Orthorhombic Sc2ZrSe4 from first principles

Sc2ZrSe4 was built from Sc2HfSe4 (Cmmm; itself a constructed crystal) by replacing Hf by Zr.

The geometry is from PBEsol (our DFT code, 420 eV cutoff) under symmetry constraints. Values from the machine-learned potential PET-OMat-S follow a separate relaxation.

Computing times, on virtual CPUs of a shared AMD EPYC server
Method | k-points | One run
PBEsol (our DFT code) | 7×7×11 | 40 s on 1 CPU
r2SCAN (our DFT code) | 7×7×11 | 90 s on 1 CPU
MS1 (VASP) | 7×7×11 | not given
HSE06 (our DFT code) | 6×6×9 | 1.7 min on 8 CPUs
HISS (our DFT code) | 4×4×6 | 86 s on 2 CPUs
PET-OMat-S | n/a | 1 s on 1 CPU
One run is the wall time to compute the 7-atom cell from scratch, at fixed geometry with those k-points, plus any analysis of its bands, orbitals and charges, which differs between methods.

The resistivity is only the part that phonons cause in a perfect, ordered crystal, by the Boltzmann equation with harmonic phonons and no thermal expansion. In tests, half of 74 compounds measured 1.1 to 2 times r2SCAN's value, or 1.2 to 2.1 times PBEsol's, in part from their defects. A quarter measured more, carbides often several times as much, and a few about a third less than was computed. With a mean free path under about 3 nm a real metal's resistivity begins to saturate. That is left out, and may be why PBEsol puts titanium's and vanadium's about 25% high. Vanadium's is 60% high in r2SCAN, which makes its coupling too strong. The mean over directions is the inverse of the mean conductivity, and is near a polycrystal's value.

The crystal is orthorhombic (Cmmm). Its primitive cell in extended XYZ format, in Å:
7
Lattice="3.8355 -5.281 0 3.8355 5.281 0 0 0 3.7361" pbc="T T T"
Sc 1.918 2.64 0
Sc 1.918 -2.64 0
Se 1.87 0 0
Se 5.801 0 0
Se 3.836 -2.748 1.868
Se 3.836 2.748 1.868
Zr 3.836 0 1.868

Property | Method and value
Formation energy (eV/atom) | PBEsol gives −1.640, PET-OMat-S gives −1.594
Volume per atom (Å³) | PBEsol gives 21.62, PET-OMat-S gives 22.74
Resistivity from phonons at 300 K (mean over directions), in μΩ cm | PBEsol gives 47.3
Bulk modulus (GPa) | PBEsol gives 70, PET-OMat-S gives 64

It has no band gap in PBEsol, and the states at the Fermi level are mainly Zr d and Sc d. It has none in HSE06 either. r2SCAN in our DFT code disagrees on the resistivity from phonons at 300 K (mean over directions), giving 62.4 μΩ cm.

At 0 K, PBEsol finds no imaginary vibration in a supercell of 112 atoms.